Computed properties of GaVF6 (Fm-3m)

GaVF6 was built from ScVF6 (Fm-3m; itself a constructed crystal) by replacing Sc by Ga.

How was it computed?
We optimised the atoms and lattice with plane-wave r2SCAN in VASP, keeping the symmetry. For comparison we relaxed it with PBEsol (VASP) and the machine-learned potential MACE-MPA-0.

Computing times, on virtual CPUs of a shared Intel Xeon server
Method | k-points | One run
r2SCAN (VASP) | 9×9×9 | 3.2 min on 4 CPUs
PBEsol (VASP) | 9×9×9 | 2.4 min on 2 CPUs
mBEEF (VASP) | 9×9×9 | 6.9 min on 2 CPUs
HSE06 (VASP) | 5×5×5 | 46 min on 16 CPUs
MACE-MPA-0 | n/a | under 1 s on 1 CPU
One run is the wall time to compute the 8-atom cell from scratch, at fixed geometry with those k-points, plus any analysis of its bands, orbitals and charges, which differs between methods.

A machine-learned potential finds that this structure, once disturbed, distorts and gains at least 12 meV per atom. r2SCAN often misses the gap of magnetic compounds like this one. Bulk GaVF6 was computed with parallel spins. At its relaxed geometry under PBEsol, one antiparallel start ends about 20 meV per magnetic atom higher, and no other order was tried.

Where are the atoms?
The crystal is cubic (Fm-3m). Its primitive cell in POSCAR format:
GaVF6
1.0
0 3.8199 3.8199
3.8199 0 3.8199
3.8199 3.8199 0
F Ga V
6 1 1
Direct
0.7532 0.2468 0.2468
0.2468 0.7532 0.7532
0.2468 0.7532 0.2468
0.7532 0.2468 0.7532
0.2468 0.2468 0.7532
0.7532 0.7532 0.2468
0 0 0
0.5 0.5 0.5

What does the calculation predict?
Property | Method and value
Formation energy (eV/atom) | r2SCAN gives −3.028, PBEsol gives −2.699
Spin moment per atom (μB) | r2SCAN gives 0.25, PBEsol gives 0.25
Volume per atom (Å³) | r2SCAN gives 13.93, PBEsol gives 13.89, MACE-MPA-0 gives 14.79
Bulk modulus (GPa) | MACE-MPA-0 gives 98

It has no band gap in r2SCAN, and the states at the Fermi level are mainly V d. PBEsol+DMFT in the program w2dynamics has no result, as its self-consistent loop didn't settle.

What is known of its stability?
At 0 K, MACE-MPA-0 finds it unstable, with imaginary vibration at the zone centre (down to 68i cm⁻¹).